Relaxed crystal structures

Mn3ClF5 (Cmmm), relaxed in r2SCAN+U:
{"group": "Cmmm", "cell": {"a": 6.804, "b": 22.372, "c": 3.399}, "sites": [["Mn", "2a", 0, 0, 0], ["Mn", "2c", 0.5, 0, 0.5], ["Mn", "4i", 0, 0.3403, 0], ["Mn", "4j", 0, 0.1891, 0.5], ["Cl", "4i", 0, 0.1075, 0], ["F", "4h", 0.1969, 0, 0.5], ["F", "4i", 0, 0.2433, 0], ["F", "4i", 0, 0.4364, 0], ["F", "8q", 0.19, 0.3259, 0.5]]}

Li2Mn3F8 (P-1), relaxed in r2SCAN+U:
{"group": "P-1", "cell": {"a": 5.308, "b": 5.841, "c": 5.927, "alpha": 72.05, "beta": 89.86, "gamma": 61.77}, "sites": [["Li", "2i", 0.4618, 0.0856, 0.2576], ["Mn", "1a", 0, 0, 0], ["Mn", "2i", 0.2291, 0.532, 0.6534], ["F", "2i", 0.2208, 0.2309, 0.9532], ["F", "2i", 0.2242, 0.257, 0.4661], ["F", "2i", 0.2901, 0.7678, 0.8164], ["F", "2i", 0.3135, 0.7516, 0.3236]]}

Li2Mn3F8 (P4332), relaxed in r2SCAN+U:
{"group": "P4_332", "cell": {"a": 8.601}, "sites": [["Li", "8c", 0.9751, 0.9751, 0.9751], ["Mn", "12d", 0.125, 0.3376, 0.9124], ["F", "8c", 0.405, 0.405, 0.405], ["F", "24e", 0.1471, 0.1372, 0.3844]]}

LiMn2F7 (C2/c), relaxed in r2SCAN+U:
{"group": "C2/c", "cell": {"a": 16.739, "b": 4.977, "c": 5.487, "beta": 90.58}, "sites": [["Li", "4c", 0.25, 0.25, 0], ["Mn", "8f", 0.1048, 0.2433, 0.7048], ["F", "4e", 0, 0.6128, 0.25], ["F", "8f", 0.0728, 0.0875, 0.4188], ["F", "8f", 0.1402, 0.4135, 0.991], ["F", "8f", 0.2057, 0.0997, 0.6877]]}

CaMn2F6 (P42/mnm), relaxed in r2SCAN+U:
{"group": "P4_2/mnm", "cell": {"a": 4.986, "c": 10.163}, "sites": [["Ca", "2a", 0, 0, 0], ["Mn", "4e", 0, 0, 0.3328], ["F", "4f", 0.3154, 0.3154, 0], ["F", "8j", 0.3001, 0.3001, 0.3259]]}

CaMn2F6 (I4/mmm), relaxed in r2SCAN+U:
{"group": "I4/mmm", "cell": {"a": 3.719, "c": 15.804}, "sites": [["Ca", "2a", 0, 0, 0], ["Mn", "4e", 0, 0, 0.3309], ["F", "4d", 0, 0.5, 0.25], ["F", "8g", 0, 0.5, 0.0877]]}
